Relaxed structures from a DFT study of a free-standing 1.86 nm thick (111) film of Cu (Fm-3m); 9 atomic layers

They can include metastable forms, forms that only their symmetry keeps from distorting, and reference structures, such as a clean host or a free molecule. Many lattices were held, and may come from another functional.

A film (9 Cu atoms), relaxed in r2SCAN:
9
Lattice="2.5284 0 0 1.2642 2.1896 0 0 0 31.5" pbc="T T F"
Cu 2.528 1.46 7.503
Cu 1.264 0.73 9.553
Cu 0 0 11.614
Cu 2.528 1.46 13.681
Cu 1.264 0.73 15.75
Cu 0 0 17.819
Cu 2.528 1.46 19.886
Cu 1.264 0.73 21.947
Cu 0 0 23.997
